Relaxed structures: F-43m CdS(110) on R-3m RbYS2(10-14)

3 cells of CdS(110) on 2 of RbYS2(10-14), with [1-10] along [1-210]; the film is strained by +1.6% and −2.4% in the plane and +0.1% along its normal. The learned potential PET-MAD placed the film on the substrate, for up to three pairs of terminations. DFT then relaxed up to 6 Å on each side of the interface, with the rest of the substrate held and the rest of the film rigid, and the same atoms of each slab alone.

The interface (33 Cd, 14 Rb, 61 S and 14 Y atoms), relaxed in r2SCAN+rVV10:
122
Lattice="4.0475 0 0 0 17.8725 0 0 0 56" pbc="T T F"
S 2.026 0.532 7.221
Rb 0.006 6.787 7.18
S 2.026 9.468 7.221
Rb 0.006 15.723 7.18
S 2.025 4.167 7.645
S 2.025 13.103 7.645
Y 4.047 2.256 7.656
Y 4.047 11.192 7.656
S 0.001 2.355 10.295
S 0.001 11.291 10.295
Y 2.023 4.265 10.404
Rb 2.026 8.656 10.396
Y 2.023 13.201 10.404
Rb 2.026 17.593 10.396
S 0 6.103 10.617
S 0 15.039 10.617
S 2.024 4.202 13.185
S 2.024 13.138 13.185
Rb 0 1.603 13.409
Y 0 6.071 13.409
Rb 0 10.54 13.409
Y 0 15.008 13.409
S 2.024 7.941 13.633
S 2.024 16.877 13.633
S 0 6.035 16.173
S 0 14.971 16.173
Rb 2.024 3.437 16.396
Y 2.024 7.905 16.396
Rb 2.024 12.373 16.396
Y 2.024 16.841 16.396
S 0 0.838 16.62
S 0 9.774 16.62
S 2.024 7.868 19.16
S 2.024 16.805 19.16
Y 0 0.802 19.384
Rb 0 5.27 19.384
Y 0 9.738 19.384
Rb 0 14.206 19.384
S 2.024 2.671 19.608
S 2.024 11.607 19.608
S 4.045 0.744 22.108
S 0 9.719 22.186
Y 2.022 2.57 22.312
Rb 2.021 16.118 22.348
Rb 2.023 7.039 22.414
Y 2.023 11.579 22.418
S 4.045 4.492 22.56
S 4.046 13.422 22.669
S 2.019 2.438 24.963
Y 4.043 4.205 25.26
Rb 4.025 8.657 25.261
S 2.022 11.704 25.421
Y 4.046 13.648 25.414
S 2.022 15.537 25.432
S 2.017 6.019 25.783
Rb 4.045 0.238 25.984
S 4.042 3.259 27.938
Cd 2.03 10.75 27.967
Cd 2.018 4.808 28.081
S 4.044 14.278 28.141
Cd 2.02 15.733 28.064
S 0.006 9.307 28.168
S 2.016 17.796 29.659
Cd 4.04 1.562 29.834
Cd 4.044 7.67 30.014
S 2.02 6.153 30.168
S 2.023 11.93 30.23
Cd 0 13.333 30.474
S 4.037 2.918 32.01
Cd 2.014 16.607 31.974
Cd 2.013 4.5 32.095
S 4.037 8.958 32.194
Cd 2.013 10.397 32.181
S 4.038 15.1 32.217
S 2.012 0.025 34.18
Cd 4.037 1.545 34.181
S 2.012 5.982 34.18
Cd 4.037 7.503 34.181
S 2.012 11.94 34.18
Cd 4.037 13.46 34.181
S 4.036 3.004 36.254
Cd 2.013 4.524 36.255
S 4.036 8.961 36.254
Cd 2.013 10.481 36.255
S 4.036 14.919 36.254
Cd 2.013 16.439 36.255
S 2.012 0.025 38.327
Cd 4.037 1.545 38.328
S 2.012 5.982 38.327
Cd 4.037 7.503 38.328
S 2.012 11.94 38.327
Cd 4.037 13.46 38.328
S 4.036 3.004 40.4
Cd 2.013 4.524 40.402
S 4.036 8.961 40.4
Cd 2.013 10.481 40.402
S 4.036 14.919 40.4
Cd 2.013 16.439 40.402
S 2.012 0.025 42.474
Cd 4.037 1.545 42.475
S 2.012 5.982 42.474
Cd 4.037 7.503 42.475
S 2.012 11.94 42.474
Cd 4.037 13.46 42.475
Cd 2.013 4.477 44.484
Cd 2.013 10.434 44.484
Cd 2.013 16.392 44.484
S 4.037 2.959 44.58
S 4.037 8.916 44.58
S 4.037 14.874 44.58
S 2.015 0.01 46.545
S 2.015 5.967 46.545
S 2.015 11.925 46.545
Cd 4.039 1.521 46.731
Cd 4.039 7.479 46.731
Cd 4.039 13.436 46.731
Cd 2.015 4.088 48.153
Cd 2.015 10.045 48.153
Cd 2.015 16.003 48.153
S 4.039 2.883 48.828
S 4.039 8.841 48.828
S 4.039 14.798 48.828

The strained slab of F-43m CdS(110) alone (33 Cd and 33 S atoms), relaxed in r2SCAN+rVV10:
66
Lattice="4.0475 0 0 0 17.8725 0 0 0 34.56" pbc="T T F"
S 4.033 2.89 6.779
S 4.033 8.848 6.78
S 4.033 14.805 6.78
Cd 2.009 4.095 7.454
Cd 2.009 10.053 7.454
Cd 2.009 16.01 7.454
Cd 4.033 1.529 8.877
Cd 4.033 7.487 8.877
Cd 4.033 13.444 8.877
S 2.009 0.017 9.062
S 2.009 5.975 9.063
S 2.009 11.932 9.062
S 4.031 2.966 11.029
S 4.031 8.923 11.029
S 4.031 14.881 11.029
Cd 2.007 4.483 11.122
Cd 2.007 10.441 11.122
Cd 2.007 16.398 11.122
S 2.006 0.032 13.132
Cd 4.03 1.552 13.133
S 2.006 5.99 13.132
Cd 4.03 7.51 13.133
S 2.006 11.947 13.132
Cd 4.03 13.467 13.133
S 4.03 3.011 15.206
Cd 2.007 4.531 15.207
S 4.03 8.969 15.206
Cd 2.007 10.489 15.207
S 4.03 14.926 15.206
Cd 2.007 16.446 15.207
S 2.006 0.032 17.279
Cd 4.03 1.552 17.281
S 2.006 5.99 17.279
Cd 4.03 7.51 17.281
S 2.006 11.947 17.279
Cd 4.03 13.467 17.281
S 4.03 3.011 19.353
Cd 2.007 4.531 19.354
S 4.03 8.969 19.353
Cd 2.007 10.489 19.354
S 4.03 14.926 19.353
Cd 2.007 16.446 19.354
S 2.006 0.032 21.426
Cd 4.03 1.552 21.428
S 2.006 5.99 21.426
Cd 4.03 7.51 21.428
S 2.006 11.947 21.426
Cd 4.03 13.467 21.428
Cd 2.007 4.484 23.437
Cd 2.007 10.441 23.437
Cd 2.007 16.399 23.437
S 4.031 2.966 23.532
S 4.031 8.924 23.532
S 4.031 14.881 23.532
S 2.009 0.017 25.497
S 2.009 5.974 25.497
S 2.009 11.932 25.497
Cd 4.033 1.529 25.683
Cd 4.033 7.486 25.683
Cd 4.033 13.444 25.683
Cd 2.009 4.095 27.106
Cd 2.009 10.053 27.106
Cd 2.009 16.01 27.106
S 4.033 2.89 27.78
S 4.033 8.848 27.78
S 4.033 14.805 27.78
